Relaxed surfaces of Sr2Pt5Cu5 (Pmmm)

Miller indices refer to the conventional cell with roughly a = 4.1 Å, b = 5.5 Å, c = 9.2 Å. A slab's termination, or an adsorbate's site, needn't be the most stable one. Unless it was free, the lattice is the bulk crystal's, which may come from another functional.

A (001) slab with O added as an adsorbate (10 Cu, 1 O, 10 Pt and 4 Sr atoms), relaxed in r2SCAN with the first 14 atoms held:
25
Lattice="6.8315 0 0 1.9605 6.5441 0 0 0 24.5393" pbc="T T F"
Cu 3.416 0 6.62
Sr 0 0 6.706
Cu 2.341 1.782 7.936
Cu 6.451 4.763 7.936
Pt 4.558 0.755 8.699
Pt 6.805 2.41 8.717
Pt 1.987 4.134 8.717
Pt 4.234 5.789 8.699
Cu 4.396 3.272 9.197
Cu 0 0 9.574
Sr 2.198 1.636 11.02
Pt 5.614 1.636 11.02
Pt 3.178 4.908 11.02
Sr 6.594 4.908 11.02
Cu 4.403 3.259 12.535
Cu 1.976 6.505 12.82
Pt 4.458 0.816 13.276
Pt 6.724 2.469 13.26
Pt 2.122 4.004 13.333
Pt 4.369 5.696 13.286
Cu 2.124 1.505 14.118
Cu 6.571 5.254 14.551
Cu 7.793 3.218 15.393
Sr 4.448 3.212 15.522
O 6.462 4.202 16.122

A (001) slab with O added as an adsorbate (10 Cu, 1 O, 10 Pt and 4 Sr atoms), relaxed in r2SCAN with the first 14 atoms held:
25
Lattice="6.8315 0 0 1.9605 6.5441 0 0 0 24.5393" pbc="T T F"
Cu 3.416 0 6.62
Sr 0 0 6.706
Cu 2.341 1.782 7.936
Cu 6.451 4.763 7.936
Pt 4.558 0.755 8.699
Pt 6.805 2.41 8.717
Pt 1.987 4.134 8.717
Pt 4.234 5.789 8.699
Cu 4.396 3.272 9.197
Cu 0 0 9.574
Sr 2.198 1.636 11.02
Pt 5.614 1.636 11.02
Pt 3.178 4.908 11.02
Sr 6.594 4.908 11.02
Cu 4.396 3.274 12.571
Cu 0.034 0.052 12.825
Pt 4.464 0.847 13.313
Pt 2.106 4.077 13.276
Pt 4.375 5.709 13.284
Pt 6.679 2.549 13.352
Cu 2.115 1.529 14.049
Cu 6.702 5.014 14.094
Cu 1.121 3.288 15.412
Sr 4.356 3.322 15.701
O 2.343 3.1 16.628

A (001) slab with CO added as an adsorbate (1 C, 10 Cu, 1 O, 10 Pt and 4 Sr atoms), relaxed in r2SCAN with the first 14 atoms held:
26
Lattice="6.8315 0 0 1.9605 6.5441 0 0 0 24.5393" pbc="T T F"
Cu 3.416 0 6.62
Sr 0 0 6.706
Cu 2.341 1.782 7.936
Cu 6.451 4.763 7.936
Pt 4.558 0.755 8.699
Pt 6.805 2.41 8.717
Pt 1.987 4.134 8.717
Pt 4.234 5.789 8.699
Cu 4.396 3.272 9.197
Cu 0 0 9.574
Sr 2.198 1.636 11.02
Pt 5.614 1.636 11.02
Pt 3.178 4.908 11.02
Sr 6.594 4.908 11.02
Cu 4.396 3.272 12.481
Cu 0 -0.001 12.817
Pt 4.434 0.855 13.318
Pt 4.358 5.688 13.318
Pt 6.665 2.52 13.386
Pt 2.127 4.022 13.385
Cu 2.076 1.508 14.069
Cu 6.716 5.035 14.067
Sr 4.396 3.272 15.374
Cu 0.981 3.272 15.484
C 0.983 3.27 17.26
O 0.987 3.266 18.413

A (001) slab (10 Cu, 10 Pt and 4 Sr atoms), relaxed in r2SCAN with the first 14 atoms held:
24
Lattice="6.8315 0 0 1.9605 6.5441 0 0 0 24.5393" pbc="T T F"
Cu 3.416 0 6.62
Sr 0 0 6.706
Cu 2.341 1.782 7.936
Cu 6.451 4.763 7.936
Pt 4.558 0.755 8.699
Pt 6.805 2.41 8.717
Pt 1.987 4.134 8.717
Pt 4.234 5.789 8.699
Cu 4.396 3.272 9.197
Cu 0 0 9.574
Sr 2.198 1.636 11.02
Pt 5.614 1.636 11.02
Pt 3.178 4.908 11.02
Sr 6.594 4.908 11.02
Cu 4.396 3.272 12.467
Cu 0 -0.001 12.844
Pt 4.423 0.858 13.322
Pt 6.669 2.513 13.344
Pt 2.123 4.029 13.343
Pt 4.369 5.685 13.323
Cu 2.059 1.492 14.107
Cu 6.734 5.051 14.105
Sr 4.396 3.272 15.335
Cu 0.981 3.272 15.42
